Relaxed point defects in YGe (Cmcm)

Each is one defect in a periodic cell, named by the atoms that it adds and removes. Nearby atoms may have rearranged, and its site needn't be the most stable one. Unless it was free, the lattice is the bulk crystal's, which may come from another functional.

Tl in place of one Y atom (Ge24TlY23), relaxed in r2SCAN:
48
Lattice="0 10.7286 0 -6.4285 5.3643 -7.9107 0 -21.4572 15.8213" pbc="T T T"
Y -4.299 9.215 -4.991
Ge -4.233 6.198 -4.921
Y -4.295 1.479 -2.991
Ge -4.256 4.441 -2.95
Y -4.33 -1.498 -1.006
Ge -2.195 0.833 -1.012
Ge -4.29 6.248 -0.997
Y -2.129 3.851 -0.942
Ge -2.217 -0.935 0.989
Y -4.345 1.469 0.989
Tl 0 1.706 0.989
Ge -4.295 4.43 0.989
Ge 0 4.725 0.989
Y -2.176 6.878 0.989
Y 0 -1.376 2.909
Y -2.129 3.851 2.919
Ge -4.29 -4.481 2.975
Y -4.33 -1.498 2.983
Ge -2.195 0.833 2.99
Ge 0 6.351 2.969
Ge -4.256 -6.287 4.928
Ge 0 -6.311 4.868
Y -2.134 -3.886 4.92
Y 0 1.468 4.923
Y -4.295 -9.25 4.969
Ge -2.172 -0.923 4.96
Ge -2.138 -9.845 6.914
Y -2.099 -6.862 6.905
Ge -4.233 -4.531 6.898
Ge 0 -4.435 6.893
Y 0 -1.502 6.898
Y -4.299 -12.242 6.969
Ge -2.134 -11.663 8.899
Y 0 -9.264 8.899
Y -4.253 -9.215 8.899
Ge -4.212 -6.3 8.899
Ge 0 -6.287 8.899
Y -2.084 -3.895 8.899
Y 0 -12.231 10.901
Ge -2.138 -9.845 10.885
Y -2.099 -6.862 10.894
Ge 0 -4.435 10.906
Ge -2.172 -11.652 12.839
Ge 0 -17.04 12.931
Y -2.134 -14.614 12.879
Y 0 -9.26 12.876
Ge 0 -15.106 14.83
Y 0 -12.104 14.89

Tl in place of one Ge atom (Ge23TlY24), relaxed in r2SCAN:
48
Lattice="0 10.7286 0 -6.4285 5.3643 -7.9107 0 -21.4572 15.8213" pbc="T T T"
Y -6.423 6.761 -6.92
Tl -6.424 9.761 -6.919
Y -6.423 3.882 -4.944
Ge -4.276 6.274 -4.945
Y -4.22 9.233 -4.883
Ge -6.424 11.663 -4.906
Ge -6.423 -0.891 -2.971
Y -4.282 1.497 -2.953
Ge -4.295 4.463 -2.985
Y -6.423 6.862 -2.971
Y -4.284 -1.484 -0.985
Ge -6.423 0.918 -0.979
Ge -2.141 0.911 -0.985
Y -6.423 3.888 -0.992
Y -2.198 3.87 -1.047
Ge -4.285 6.275 -0.992
Y -6.423 -3.869 0.99
Ge -6.423 -0.897 0.991
Ge -2.147 -0.913 0.99
Y -4.286 1.49 0.991
Ge -4.286 4.469 0.991
Y -2.158 6.867 0.99
Y -6.423 -6.842 2.973
Ge -4.285 -4.456 2.973
Y -4.284 -1.484 2.966
Ge -6.423 0.917 2.96
Ge -2.141 0.909 2.966
Y -2.198 3.869 3.028
Y -4.282 -9.232 4.934
Ge -2.123 -0.901 4.927
Ge -6.423 -11.621 4.952
Ge -4.295 -6.265 4.966
Y -6.423 -3.867 4.952
Y -2.137 -3.868 4.959
Y -4.22 -12.223 6.865
Ge -6.424 -9.794 6.888
Ge -2.133 -9.818 6.92
Y -6.423 -6.847 6.926
Y -2.134 -6.848 6.926
Ge -4.277 -4.453 6.926
Ge -2.132 -11.623 8.902
Y -4.261 -9.225 8.901
Ge -4.272 -6.277 8.901
Y -2.133 -3.874 8.901
Ge -2.133 -9.82 10.883
Y -2.134 -6.849 10.877
Y -2.137 -14.596 12.844
Ge -2.123 -11.629 12.876
